Relaxed structures from a DFT study of SiH(NMe2)3 adsorbed on TiN(111), with a full layer of O in the places of the next N

They can include metastable forms and reference structures, such as a clean host or a free molecule. Learned potentials proposed many of the starting structures, and made any amorphous part.

A slab (C6H19N39O24SiTi48), relaxed in r2SCAN+rVV10 with the first 48 atoms held:
137
Lattice="10.3475 0 0 -5.1737 8.9612 0 0 0 30" pbc="T T F"
O 1.725 0 5
O 6.898 0 5
O -0.862 1.494 5
O 4.311 1.494 5
O 1.725 2.987 5
O 6.898 2.987 5
O -0.862 4.481 5
O 4.311 4.481 5
O -3.449 5.974 5
O 1.725 5.974 5
O -0.862 7.468 5
O 4.311 7.468 5
Ti 3.449 0 5.95
Ti 8.623 0 5.95
Ti 0.862 1.494 5.95
Ti 6.036 1.494 5.95
Ti -1.725 2.987 5.95
Ti 3.449 2.987 5.95
Ti 0.862 4.481 5.95
Ti 6.036 4.481 5.95
Ti -1.725 5.974 5.95
Ti 3.449 5.974 5.95
Ti -4.311 7.468 5.95
Ti 0.862 7.468 5.95
N 0 0 7.17
N 5.174 0 7.17
N 2.587 1.494 7.17
N 7.761 1.494 7.17
N 0 2.987 7.17
N 5.174 2.987 7.17
N -2.587 4.481 7.17
N 2.587 4.481 7.17
N 0 5.974 7.17
N 5.174 5.974 7.17
N -2.587 7.468 7.17
N 2.587 7.468 7.17
Ti 1.725 0 8.389
Ti 6.898 0 8.389
Ti -0.862 1.494 8.389
Ti 4.311 1.494 8.389
Ti 1.725 2.987 8.389
Ti 6.898 2.987 8.389
Ti -0.862 4.481 8.389
Ti 4.311 4.481 8.389
Ti -3.449 5.974 8.389
Ti 1.725 5.974 8.389
Ti -0.862 7.468 8.389
Ti 4.311 7.468 8.389
N 8.628 0.001 9.613
N 0.862 1.489 9.614
N 6.037 1.496 9.618
N -1.717 2.975 9.596
N 3.459 3.003 9.595
N 0.864 4.483 9.618
N 6.035 4.487 9.616
N -1.727 5.979 9.615
N 3.455 5.976 9.615
N -4.31 7.467 9.606
N 0.847 7.468 9.596
N -1.73 8.958 9.615
Ti 2.612 1.535 10.778
Ti 7.782 1.493 10.835
Ti -0.008 2.969 10.828
Ti 5.164 3.011 10.838
Ti -2.565 4.444 10.788
Ti 2.615 4.484 10.834
Ti -0.011 5.993 10.839
Ti 2.543 7.466 10.781
Ti -0.012 8.943 10.828
Ti 5.202 6.022 10.886
Ti -2.637 7.471 10.877
Ti -5.145 8.92 10.87
N 1.757 0.052 12.006
N -3.423 5.934 12.021
N 4.253 7.466 12.008
N -0.861 1.496 12.054
N 4.312 1.507 12.059
N 1.737 2.991 12.059
N 6.906 2.984 12.062
N -0.861 4.474 12.062
N 4.311 4.482 12.066
N 1.719 5.98 12.063
N -0.858 7.47 12.059
N 1.716 8.957 12.062
Ti 3.418 0.014 13.197
Ti 0.886 1.454 13.203
Ti 6.056 4.521 13.208
Ti -1.764 5.986 13.203
Ti 3.467 6.012 13.214
Ti 3.487 8.928 13.201
Ti 6.056 1.506 13.33
Ti -1.717 3.002 13.342
Ti 0.857 4.495 13.33
Ti 3.45 2.994 13.372
Ti 0.873 7.487 13.359
O 5.178 0.002 14.243
O 7.768 1.491 14.243
O -0.001 2.985 14.238
O 5.167 2.976 14.249
O 2.58 4.47 14.245
O 7.758 4.473 14.246
O 0.007 5.977 14.239
O 2.586 1.494 14.256
O 2.587 7.47 14.252
O 5.198 8.917 14.301
O 5.172 5.986 14.408
O -2.583 7.496 14.382
Ti -4.285 7.447 14.999
H -1.802 5.066 16.209
H 3.203 0.106 16.307
H -0.494 1.328 16.285
H 6.374 4.316 16.343
H 3.406 8.398 16.322
H -1.346 6.734 16.524
H 1.233 1.337 16.622
C -1.945 5.904 16.887
N -3.388 6.262 16.903
N 5.43 8.433 16.934
C 0.273 0.954 16.962
H 3.957 6.883 17.026
C 6.176 5.025 17.147
C 4.029 7.968 17.107
H 5.106 5.226 17.156
C 3.582 0.282 17.314
H -0.564 8.865 17.342
H 3.61 1.367 17.466
H -1.609 5.619 17.892
H 0.074 1.318 17.977
Si -3.742 7.616 17.978
H 6.461 4.573 18.105
H 3.643 8.274 18.085
N -2.418 8.6 18.329
H 5.991 7.172 19.255
C -1.918 8.799 19.676
H -0.905 8.391 19.785
H 3.298 0.907 19.917
H -2.563 8.311 20.407

A slab (C6H19N39O24SiTi48), relaxed in r2SCAN+rVV10 with the first 48 atoms held:
137
Lattice="10.3475 0 0 -5.1737 8.9612 0 0 0 30" pbc="T T F"
O 1.725 0 5
O 6.898 0 5
O -0.862 1.494 5
O 4.311 1.494 5
O 1.725 2.987 5
O 6.898 2.987 5
O -0.862 4.481 5
O 4.311 4.481 5
O -3.449 5.974 5
O 1.725 5.974 5
O -0.862 7.468 5
O 4.311 7.468 5
Ti 3.449 0 5.95
Ti 8.623 0 5.95
Ti 0.862 1.494 5.95
Ti 6.036 1.494 5.95
Ti -1.725 2.987 5.95
Ti 3.449 2.987 5.95
Ti 0.862 4.481 5.95
Ti 6.036 4.481 5.95
Ti -1.725 5.974 5.95
Ti 3.449 5.974 5.95
Ti -4.311 7.468 5.95
Ti 0.862 7.468 5.95
N 0 0 7.17
N 5.174 0 7.17
N 2.587 1.494 7.17
N 7.761 1.494 7.17
N 0 2.987 7.17
N 5.174 2.987 7.17
N -2.587 4.481 7.17
N 2.587 4.481 7.17
N 0 5.974 7.17
N 5.174 5.974 7.17
N -2.587 7.468 7.17
N 2.587 7.468 7.17
Ti 1.725 0 8.389
Ti 6.898 0 8.389
Ti -0.862 1.494 8.389
Ti 4.311 1.494 8.389
Ti 1.725 2.987 8.389
Ti 6.898 2.987 8.389
Ti -0.862 4.481 8.389
Ti 4.311 4.481 8.389
Ti -3.449 5.974 8.389
Ti 1.725 5.974 8.389
Ti -0.862 7.468 8.389
Ti 4.311 7.468 8.389
N 8.629 0.001 9.614
N 0.862 1.487 9.616
N 6.037 1.496 9.617
N -1.718 2.975 9.595
N 3.457 3 9.595
N 0.864 4.482 9.616
N 6.035 4.488 9.614
N -1.727 5.979 9.614
N 3.455 5.978 9.615
N -4.311 7.469 9.607
N 0.849 7.468 9.595
N -1.729 8.957 9.616
Ti 2.61 1.531 10.783
Ti 7.783 1.495 10.835
Ti -0.01 2.97 10.824
Ti 5.163 3.01 10.831
Ti -2.567 4.445 10.786
Ti 2.611 4.483 10.827
Ti -0.008 5.994 10.833
Ti 2.547 7.471 10.787
Ti -0.009 8.945 10.825
Ti 5.201 6.021 10.883
Ti -2.636 7.471 10.875
Ti -5.147 8.92 10.878
N 1.749 0.044 12.022
N -3.424 5.934 12.021
N 4.267 7.472 12.025
N -0.864 1.499 12.057
N 4.31 1.507 12.055
N 1.735 2.993 12.054
N 6.907 2.985 12.059
N -0.861 4.471 12.057
N 4.311 4.478 12.059
N 1.716 5.981 12.057
N -0.855 7.47 12.055
N 1.717 8.957 12.061
Ti 3.419 0.014 13.201
Ti 0.887 1.474 13.206
Ti 6.061 4.512 13.21
Ti -1.757 5.976 13.2
Ti 3.464 6.011 13.198
Ti 3.468 8.935 13.212
Ti 6.047 1.504 13.322
Ti 0.859 4.495 13.327
Ti -1.719 3.008 13.352
Ti 3.452 2.991 13.366
Ti 0.872 7.485 13.361
O 5.181 0.001 14.239
O 7.756 1.502 14.235
O -0.004 2.995 14.234
O 5.164 2.978 14.24
O 2.576 4.466 14.231
O 0.009 5.976 14.236
O 2.588 1.497 14.25
O -2.586 4.481 14.25
O 2.585 7.464 14.25
O -0.009 0.039 14.384
O 5.157 5.952 14.39
O -2.56 7.467 14.354
Ti -4.311 7.475 14.806
H 9.015 1.499 16.24
H 3.139 6.084 16.241
H 1.955 8.861 16.445
H 3.951 4.545 16.539
H 1.908 0.456 16.605
H -2.367 6.039 16.561
H -2 8.209 16.752
H 6.41 5.276 16.873
N -3.957 7.407 16.885
C 3.388 5.358 17.013
H 0.149 1.215 17.143
C -2.976 8.509 17.133
C 9.415 1.103 17.175
C -3.282 6.1 17.153
N 3.842 8.671 17.349
H 2.45 4.941 17.398
C 2.388 8.551 17.401
H 2.087 7.525 17.6
H 9.036 1.716 18.004
Si 4.89 7.493 17.965
N 4.15 5.978 18.09
H 7.151 0.232 18.192
H -3.025 6.016 18.215
H -2.9 8.72 18.205
H 5.079 4.201 18.768
C 4.483 5.043 19.148
H 5.542 7.778 19.274
H 3.569 4.628 19.59
H 5.049 5.535 19.939

A slab (C6H19N39O24SiTi48), relaxed in r2SCAN+rVV10 with the first 48 atoms held:
137
Lattice="10.3475 0 0 -5.1737 8.9612 0 0 0 30" pbc="T T F"
O 1.725 0 5
O 6.898 0 5
O -0.862 1.494 5
O 4.311 1.494 5
O 1.725 2.987 5
O 6.898 2.987 5
O -0.862 4.481 5
O 4.311 4.481 5
O -3.449 5.974 5
O 1.725 5.974 5
O -0.862 7.468 5
O 4.311 7.468 5
Ti 3.449 0 5.95
Ti 8.623 0 5.95
Ti 0.862 1.494 5.95
Ti 6.036 1.494 5.95
Ti -1.725 2.987 5.95
Ti 3.449 2.987 5.95
Ti 0.862 4.481 5.95
Ti 6.036 4.481 5.95
Ti -1.725 5.974 5.95
Ti 3.449 5.974 5.95
Ti -4.311 7.468 5.95
Ti 0.862 7.468 5.95
N 0 0 7.17
N 5.174 0 7.17
N 2.587 1.494 7.17
N 7.761 1.494 7.17
N 0 2.987 7.17
N 5.174 2.987 7.17
N -2.587 4.481 7.17
N 2.587 4.481 7.17
N 0 5.974 7.17
N 5.174 5.974 7.17
N -2.587 7.468 7.17
N 2.587 7.468 7.17
Ti 1.725 0 8.389
Ti 6.898 0 8.389
Ti -0.862 1.494 8.389
Ti 4.311 1.494 8.389
Ti 1.725 2.987 8.389
Ti 6.898 2.987 8.389
Ti -0.862 4.481 8.389
Ti 4.311 4.481 8.389
Ti -3.449 5.974 8.389
Ti 1.725 5.974 8.389
Ti -0.862 7.468 8.389
Ti 4.311 7.468 8.389
N 3.45 0.002 9.61
N 8.623 0.002 9.61
N 0.863 1.495 9.609
N 6.037 1.495 9.609
N -1.724 2.988 9.61
N 3.45 2.988 9.61
N 0.864 4.482 9.61
N 6.037 4.481 9.609
N -1.724 5.975 9.609
N 3.45 5.975 9.609
N -4.311 7.469 9.609
N 0.863 7.469 9.61
Ti 0.001 0.004 10.82
Ti 5.175 0.003 10.821
Ti 2.587 1.495 10.822
Ti 7.761 1.496 10.822
Ti 0.002 2.989 10.82
Ti 5.176 2.988 10.822
Ti -2.585 4.484 10.82
Ti 2.589 4.483 10.823
Ti 0.001 5.976 10.819
Ti 5.174 5.976 10.82
Ti -2.585 7.469 10.82
Ti 2.589 7.469 10.821
N 1.726 0.004 12.058
N 6.899 0.003 12.06
N -0.861 1.496 12.059
N 4.313 1.495 12.061
N 1.726 2.989 12.06
N 6.9 2.987 12.059
N -0.86 4.482 12.058
N 4.311 4.483 12.059
N -3.447 5.976 12.055
N 1.726 5.976 12.059
N -0.861 7.47 12.058
N 4.311 7.47 12.058
Ti 3.455 0.012 13.303
Ti 8.629 0.011 13.302
Ti 0.867 1.506 13.302
Ti 6.041 1.505 13.305
Ti -1.72 2.998 13.3
Ti 3.456 2.998 13.302
Ti 0.869 4.491 13.299
Ti 6.04 4.491 13.286
Ti -1.721 5.986 13.299
Ti 3.458 5.985 13.305
Ti -4.304 7.479 13.287
Ti 0.87 7.479 13.295
O -0.001 0.002 14.228
O 2.586 1.492 14.236
O 7.761 1.494 14.235
O 0 2.989 14.235
O 5.175 2.988 14.234
O -2.583 4.484 14.23
O 2.588 4.483 14.235
O -0.001 5.973 14.231
O 5.174 5.977 14.231
O -2.586 7.467 14.232
O 2.588 7.468 14.234
O 0 8.96 14.235
H -0.73 7.11 16.343
H 6.595 4.619 16.409
H 5.935 7.205 16.43
H -0.929 4.642 16.468
H -3.885 8.88 16.643
H 4.847 4.578 16.713
H 5.85 3.182 17.132
C 5.83 4.279 17.107
C -4.477 8.07 17.092
H 4.825 8.403 17.116
C -1.074 7.174 17.38
C -1.219 4.769 17.517
H -1.634 8.102 17.495
N -1.908 6.032 17.71
H -1.862 3.935 17.799
H -0.18 7.224 18.02
H -0.302 4.714 18.122
N 6.072 4.828 18.425
N -4.001 7.729 18.415
Si -3.279 6.2 18.724
H 1.679 0.713 19.053
H 4.07 4.743 19.111
C 5.081 4.42 19.397
C -4.097 8.809 19.367
H 0.04 0.195 19.47
H 5.062 3.327 19.489
H -3.046 6.21 20.195
H -3.744 8.485 20.347
H 5.309 4.841 20.377

A slab (C6H19N39O24SiTi48), relaxed in r2SCAN+rVV10 with the first 48 atoms held:
137
Lattice="10.3475 0 0 -5.1737 8.9612 0 0 0 30" pbc="T T F"
O 1.725 0 5
O 6.898 0 5
O -0.862 1.494 5
O 4.311 1.494 5
O 1.725 2.987 5
O 6.898 2.987 5
O -0.862 4.481 5
O 4.311 4.481 5
O -3.449 5.974 5
O 1.725 5.974 5
O -0.862 7.468 5
O 4.311 7.468 5
Ti 3.449 0 5.95
Ti 8.623 0 5.95
Ti 0.862 1.494 5.95
Ti 6.036 1.494 5.95
Ti -1.725 2.987 5.95
Ti 3.449 2.987 5.95
Ti 0.862 4.481 5.95
Ti 6.036 4.481 5.95
Ti -1.725 5.974 5.95
Ti 3.449 5.974 5.95
Ti -4.311 7.468 5.95
Ti 0.862 7.468 5.95
N 0 0 7.17
N 5.174 0 7.17
N 2.587 1.494 7.17
N 7.761 1.494 7.17
N 0 2.987 7.17
N 5.174 2.987 7.17
N -2.587 4.481 7.17
N 2.587 4.481 7.17
N 0 5.974 7.17
N 5.174 5.974 7.17
N -2.587 7.468 7.17
N 2.587 7.468 7.17
Ti 1.725 0 8.389
Ti 6.898 0 8.389
Ti -0.862 1.494 8.389
Ti 4.311 1.494 8.389
Ti 1.725 2.987 8.389
Ti 6.898 2.987 8.389
Ti -0.862 4.481 8.389
Ti 4.311 4.481 8.389
Ti -3.449 5.974 8.389
Ti 1.725 5.974 8.389
Ti -0.862 7.468 8.389
Ti 4.311 7.468 8.389
N 8.627 0.002 9.611
N 0.859 1.498 9.611
N 6.038 1.49 9.614
N 3.447 2.985 9.613
N 8.619 2.991 9.613
N 0.859 4.486 9.611
N 6.034 4.476 9.611
N -1.727 5.977 9.614
N 3.453 5.974 9.612
N -4.308 7.467 9.613
N 0.868 7.468 9.613
N -1.724 8.958 9.613
Ti 2.582 1.482 10.828
Ti 7.766 1.493 10.831
Ti -0.005 2.994 10.829
Ti 5.17 2.978 10.825
Ti -2.595 4.492 10.84
Ti 2.583 4.479 10.819
Ti -0.01 5.985 10.838
Ti 5.186 5.974 10.84
Ti -2.585 7.47 10.835
Ti 2.598 7.47 10.827
Ti -5.162 8.958 10.836
Ti -0.008 8.955 10.834
N 6.898 0.004 12.063
N 4.316 1.498 12.055
N 9.476 1.494 12.061
N 1.728 2.992 12.055
N 6.9 2.988 12.067
N -0.861 4.476 12.064
N 4.311 4.481 12.057
N -3.442 5.979 12.074
N 1.726 5.969 12.059
N -0.868 7.465 12.07
N 4.306 7.471 12.057
N -3.444 8.954 12.065
Ti 3.487 0.045 13.226
Ti 0.848 1.504 13.239
Ti 5.98 7.47 13.235
Ti 8.635 0.007 13.303
Ti 6.05 1.501 13.309
Ti -1.719 2.994 13.312
Ti 3.454 3.005 13.285
Ti 0.866 4.487 13.314
Ti 6.041 4.482 13.291
Ti -1.696 5.928 13.26
Ti 3.447 5.982 13.293
Ti 0.873 7.478 13.269
O 0.007 5.967 14.233
O 5.163 5.957 14.225
O 0.02 0.007 14.274
O 5.173 0.005 14.256
O 2.574 1.499 14.257
O 7.762 1.49 14.258
O 0.006 2.985 14.254
O 5.165 2.979 14.255
O 2.585 4.476 14.254
O 7.75 4.479 14.264
O 2.587 7.465 14.25
O -2.573 7.487 14.599
H 2.065 0.807 15.641
H 0.064 7.591 15.968
Si -2.84 7.452 16.238
H 4.565 7.94 16.26
H 4.245 0.627 16.406
H 5.612 4.644 16.374
H 4.111 6.273 16.468
N 2.148 0.344 16.578
N 6.143 6.634 16.812
H 0.094 0.732 16.862
H 7.275 4.844 16.919
H 0.392 6.117 16.875
C -0.106 7.09 16.913
C 4.75 7.061 16.87
C 3.438 0.905 17.082
H 3.352 1.992 17.09
C 6.255 5.196 17.065
N -1.527 6.942 17.19
C 1.021 0.821 17.419
H 1.19 1.871 17.657
H 0.364 7.69 17.704
H 4.441 7.26 17.905
H 3.636 0.526 18.083
H 5.943 4.963 18.092
H 0.97 0.236 18.336
C -1.73 6.5 18.562
H -1.328 5.49 18.71
H -2.784 6.493 18.828
H -1.201 7.167 19.256

The free adsorbate (C6H19N3Si), relaxed in r2SCAN+rVV10:
29
C6H19N3Si
Si -0.253 -0.053 0.636
H -0.852 -0.253 1.986
C 1.938 0.841 2.026
N 1.102 0.972 0.851
C 1.715 1.76 -0.195
H 2.888 0.335 1.801
H 1.425 0.262 2.795
H 2.179 1.825 2.447
H 1.064 1.801 -1.067
H 2.683 1.341 -0.508
H 1.901 2.788 0.145
C -1.62 2.137 -0.378
N -1.259 0.74 -0.509
C -2.124 0.022 -1.42
H -2.656 2.259 -0.029
H -1.536 2.658 -1.341
H -0.962 2.634 0.335
H -2.066 0.447 -2.431
H -3.178 0.065 -1.108
H -1.829 -1.025 -1.476
C 0.909 -1.869 -1.077
N 0.101 -1.643 0.101
C -0.602 -2.821 0.556
H 1.44 -0.956 -1.354
H 0.308 -2.184 -1.944
H 1.657 -2.651 -0.895
H 0.101 -3.631 0.787
H -1.167 -2.596 1.461
H -1.307 -3.204 -0.198

A slab (C6H19N39O24SiTi48), relaxed in rev-vdW-DF2 with the first 48 atoms held:
137
Lattice="10.362 0 0 -5.181 8.9737 0 0 0 30.042" pbc="T T F"
O 1.727 0 5.007
O 6.908 0 5.007
O -0.863 1.496 5.007
O 4.317 1.496 5.007
O 1.727 2.991 5.007
O 6.908 2.991 5.007
O -0.863 4.487 5.007
O 4.317 4.487 5.007
O -3.454 5.982 5.007
O 1.727 5.982 5.007
O -0.863 7.479 5.007
O 4.317 7.479 5.007
Ti 3.454 0 5.958
Ti 8.635 0 5.958
Ti 0.863 1.496 5.958
Ti 6.045 1.496 5.958
Ti -1.727 2.991 5.958
Ti 3.454 2.991 5.958
Ti 0.863 4.487 5.958
Ti 6.045 4.487 5.958
Ti -1.727 5.982 5.958
Ti 3.454 5.982 5.958
Ti -4.317 7.479 5.958
Ti 0.863 7.479 5.958
N 0 0 7.18
N 5.181 0 7.18
N 2.591 1.496 7.18
N 7.772 1.496 7.18
N 0 2.991 7.18
N 5.181 2.991 7.18
N -2.591 4.487 7.18
N 2.591 4.487 7.18
N 0 5.982 7.18
N 5.181 5.982 7.18
N -2.591 7.479 7.18
N 2.591 7.479 7.18
Ti 1.727 0 8.401
Ti 6.908 0 8.401
Ti -0.863 1.496 8.401
Ti 4.317 1.496 8.401
Ti 1.727 2.991 8.401
Ti 6.908 2.991 8.401
Ti -0.863 4.487 8.401
Ti 4.317 4.487 8.401
Ti -3.454 5.982 8.401
Ti 1.727 5.982 8.401
Ti -0.863 7.479 8.401
Ti 4.317 7.479 8.401
N 8.64 0.001 9.626
N 0.863 1.491 9.627
N 6.045 1.498 9.63
N -1.719 2.98 9.609
N 3.463 3.007 9.608
N 0.865 4.49 9.631
N 6.043 4.493 9.629
N -1.73 5.987 9.628
N 3.46 5.985 9.628
N -4.316 7.477 9.619
N 0.848 7.478 9.609
N -1.732 8.97 9.628
Ti 2.615 1.536 10.795
Ti 7.79 1.496 10.849
Ti -0.007 2.977 10.843
Ti -2.57 4.453 10.804
Ti 2.615 4.49 10.849
Ti 2.548 7.477 10.798
Ti -0.01 8.958 10.843
Ti 5.172 3.012 10.852
Ti -0.009 6 10.853
Ti 5.207 6.027 10.896
Ti -2.637 7.481 10.888
Ti -5.154 8.936 10.881
N 1.757 0.047 12.024
N -3.431 5.947 12.038
N 4.264 7.476 12.026
N -0.862 1.498 12.068
N 4.319 1.508 12.074
N 1.739 2.996 12.075
N 6.915 2.989 12.076
N -0.861 4.482 12.077
N 4.317 4.489 12.081
N 1.722 5.988 12.079
N -0.859 7.481 12.073
N 1.72 8.97 12.076
Ti 3.424 0.017 13.215
Ti 0.89 1.458 13.219
Ti 6.067 4.526 13.225
Ti -1.764 5.989 13.221
Ti 3.469 6.022 13.233
Ti 3.489 8.939 13.219
Ti 6.063 1.506 13.347
Ti 0.859 4.499 13.349
Ti -1.719 3.002 13.354
Ti 3.456 2.999 13.386
Ti 0.872 7.495 13.373
O 5.184 0.002 14.269
O 2.589 1.495 14.28
O 7.78 1.493 14.27
O -0.002 2.988 14.265
O 5.176 2.983 14.276
O 2.585 4.479 14.273
O 7.768 4.48 14.268
O 0.005 5.986 14.268
O 2.593 7.481 14.278
O 5.206 8.928 14.325
O 5.18 5.995 14.432
O -2.584 7.503 14.413
Ti -4.29 7.458 15.036
H -0.413 1.376 16.32
H -1.867 4.971 16.28
H -1.803 8.871 16.334
H 6.281 4.314 16.413
H 3.407 8.497 16.401
H 1.329 1.312 16.644
H -1.33 6.627 16.593
C 0.349 0.971 16.998
C -1.976 5.824 16.96
N -3.405 6.246 16.968
N 5.45 8.458 16.984
H 3.912 6.96 17.127
C 6.114 5.045 17.217
H 5.045 5.296 17.219
C 4.031 8.051 17.187
C 3.688 0.183 17.348
H 3.679 1.288 17.397
H -0.45 8.815 17.479
H 0.171 1.356 18.018
H -1.652 5.525 17.974
Si -3.729 7.625 18.036
H 6.373 4.581 18.187
H 3.67 8.392 18.174
N -2.364 8.578 18.37
H 6.01 7.222 19.332
C -1.983 8.951 19.724
H 3.157 1.075 19.86
H -0.949 8.624 19.943
H -2.651 8.489 20.464

A slab (C6H19N39O24SiTi48), relaxed in vdW-DF2 with the first 48 atoms held:
137
Lattice="10.6041 0 0 -5.3021 9.1834 0 0 0 30.744" pbc="T T F"
O 1.768 0 5.124
O 7.069 0 5.124
O -0.883 1.531 5.124
O 4.418 1.531 5.124
O 1.768 3.061 5.124
O 7.069 3.061 5.124
O -0.883 4.592 5.124
O 4.418 4.592 5.124
O -3.535 6.122 5.124
O 1.768 6.122 5.124
O -0.883 7.653 5.124
O 4.418 7.653 5.124
Ti 3.534 0 6.098
Ti 8.837 0 6.098
Ti 0.883 1.531 6.098
Ti 6.186 1.531 6.098
Ti -1.768 3.061 6.098
Ti 3.534 3.061 6.098
Ti 0.883 4.592 6.098
Ti 6.186 4.592 6.098
Ti -1.768 6.122 6.098
Ti 3.534 6.122 6.098
Ti -4.418 7.653 6.098
Ti 0.883 7.653 6.098
N 0 0 7.348
N 5.302 0 7.348
N 2.651 1.531 7.348
N 7.953 1.531 7.348
N 0 3.061 7.348
N 5.302 3.061 7.348
N -2.651 4.592 7.348
N 2.651 4.592 7.348
N 0 6.122 7.348
N 5.302 6.122 7.348
N -2.651 7.653 7.348
N 2.651 7.653 7.348
Ti 1.768 0 8.597
Ti 7.069 0 8.597
Ti -0.883 1.531 8.597
Ti 4.418 1.531 8.597
Ti 1.768 3.061 8.597
Ti 7.069 3.061 8.597
Ti -0.883 4.592 8.597
Ti 4.418 4.592 8.597
Ti -3.535 6.122 8.597
Ti 1.768 6.122 8.597
Ti -0.883 7.653 8.597
Ti 4.418 7.653 8.597
N -1.76 3.05 9.828
N 3.544 3.076 9.827
N -4.418 7.652 9.837
N 0.869 7.653 9.827
N 8.839 0 9.85
N 0.884 1.528 9.851
N 6.186 1.532 9.858
N 0.885 4.594 9.859
N 6.186 4.595 9.853
N -1.769 6.125 9.852
N 3.538 6.124 9.853
N -1.77 9.181 9.852
Ti 7.982 1.538 11.101
Ti 2.685 1.585 11.052
Ti -0.018 3.04 11.095
Ti 5.281 3.085 11.105
Ti -2.624 4.543 11.059
Ti 2.686 4.585 11.103
Ti -0.007 6.152 11.107
Ti 2.593 7.648 11.055
Ti -5.266 9.127 11.144
Ti -0.01 9.153 11.096
Ti 5.338 6.186 11.159
Ti -2.72 7.656 11.152
N 1.805 0.059 12.29
N -0.883 1.533 12.349
N -3.504 6.074 12.304
N 4.352 7.65 12.292
N 4.416 1.545 12.354
N 1.784 3.063 12.354
N 7.081 3.059 12.354
N -0.886 4.581 12.357
N 4.418 4.592 12.362
N 1.762 6.132 12.358
N -0.879 7.655 12.354
N 1.759 9.172 12.357
Ti 3.496 0.003 13.511
Ti 0.905 1.48 13.512
Ti 6.203 4.642 13.521
Ti -1.812 6.14 13.515
Ti 3.565 6.16 13.529
Ti 3.585 9.146 13.513
Ti 6.205 1.541 13.624
Ti 0.88 4.604 13.624
Ti -1.759 3.074 13.75
Ti 3.533 3.06 13.785
Ti 0.901 7.669 13.774
O 2.654 1.536 14.6
O 7.966 1.541 14.579
O -0.013 3.059 14.579
O 5.286 3.051 14.589
O 2.651 4.572 14.585
O 7.955 4.577 14.583
O 0.014 6.137 14.58
O 2.648 7.657 14.599
O -5.267 9.122 14.643
O 0.012 9.175 14.584
O -2.664 7.678 14.73
O 5.312 6.151 14.75
Ti -4.394 7.636 15.373
H -0.378 1.341 16.744
H -1.945 5.072 16.688
H 6.417 4.444 16.824
H 3.539 8.65 16.842
H -1.8 8.995 16.763
H -1.386 6.71 16.993
H 1.354 1.273 17.056
C 0.382 0.938 17.41
C -2.03 5.919 17.363
N -3.471 6.37 17.39
N 5.605 8.612 17.391
C 6.264 5.16 17.631
H 5.209 5.428 17.643
H 4.048 7.126 17.568
C 4.163 8.208 17.617
C 3.785 0.115 17.768
H 3.767 1.211 17.805
H -0.487 8.965 17.939
H 0.213 1.314 18.426
H -1.701 5.619 18.367
Si -3.799 7.766 18.448
H 6.52 4.686 18.587
H 3.822 8.556 18.599
N -2.425 8.723 18.79
H 6.173 7.379 19.731
C -2.075 9.14 20.159
H 3.174 1.048 20.261
H -1.053 8.829 20.406
H -2.754 8.694 20.887
